Relaxed structures from a DFT study of atomic F adsorbed on bare amorphous InGaZnO4

They can include metastable forms and reference structures, such as a clean host or a free molecule. Learned potentials proposed many of the starting structures, and made any amorphous part.

A slab (FGa12H6In12O51Zn12, net moment 1 μB), relaxed in r2SCAN+rVV10 with the first 49 atoms held:
94
Lattice="10.829 0 0 0.3179 10.7511 0 0 0 28" pbc="T T F"
H 6.159 1.301 5.038
H 9.985 6.903 5
O 6.706 1.677 5.732
H 1.831 8.44 5.737
O 10.09 6.826 5.95
H 6.772 5.285 6.134
O 8.868 9.608 6.05
O 2.513 8.651 6.381
H 3.297 10.146 6.561
Zn 3.717 7.121 6.902
Zn 6.086 3.032 7.03
O 6.423 4.947 6.963
O 2.601 5.678 7.016
In 7.698 0.346 7.124
Zn 0.766 6.134 7.088
Ga 9.493 8.29 7.071
O 3.888 10.652 7.162
O 5.386 7.717 7.442
O 4.489 2.702 8.114
O 0.259 7.92 8.051
O 1.716 3.176 8.243
Zn 1.709 9.127 8.236
Ga 4.83 9.322 8.173
O 7.258 2.042 8.269
In 2.622 1.39 8.402
H 9.552 5.044 8.396
O 10.501 5.272 8.447
O 8.415 7.617 8.45
O 6.345 10.305 8.376
In 3.377 4.463 8.578
In 6.727 6.307 8.645
O 9.246 10.389 8.787
O 0.994 0.127 8.881
O 3.435 8.629 9.243
In 5.629 1.426 9.6
O 8.09 4.944 9.619
O 4.987 5.459 9.582
Ga 10.218 0.599 9.681
O 9.913 2.411 9.734
Zn 8.079 2.971 9.749
In 10.23 7.105 9.838
In 7.68 9.351 9.783
In 0.573 3.853 9.89
O 3.678 0.929 10.12
O 2.184 5.177 10.183
Zn 4.381 7.154 10.381
O 6.287 7.765 10.385
O 6.467 2.804 10.964
Zn 2.419 8.977 10.968
O 0.594 8.451 10.929
O 6.566 0.073 10.991
O 10.431 5.542 11.198
Zn 5.696 4.557 11.297
O 8.814 8.285 11.26
O 1.492 2.479 11.425
Ga 8.7 4.998 11.42
O 9.979 0.312 11.528
Ga 2.901 1.267 11.787
O 3.207 7.325 11.908
Ga 10.238 9.283 12.049
Ga 7.061 7.519 12.123
In 2.359 5.406 12.232
O 7.171 5.669 12.181
O 9.033 3.414 12.296
O 2.808 10.283 12.286
O 4.26 4.603 12.598
In 6.342 1.189 12.657
In 10.669 2.039 12.655
O 4.314 1.724 12.881
O 5.728 8.32 13.124
Zn 3.859 8.465 13.427
O 8.308 7.887 13.58
Ga 4.674 3.316 13.848
O 1.193 4.699 13.81
O 10.627 9.568 13.849
O 6.509 2.912 13.909
Ga 8.255 3.343 14.008
O 1.356 1.488 14.058
Zn 1.926 10.409 14.063
O 7.408 10.627 14.143
Zn 8.935 0.056 14.374
O 9.346 1.893 14.356
O 2.399 8.675 14.631
Ga 6.535 9.083 14.61
O 8.835 4.905 14.814
Zn 0.721 8.027 14.793
Ga 8.576 6.738 14.984
Ga 10.737 5.008 15.168
In 1.956 3.067 15.256
F 4.949 9.629 15.274
O 3.893 3.393 15.437
O 10.376 6.812 15.481
O 7.342 7.834 15.731
O 0.468 3.827 16.364
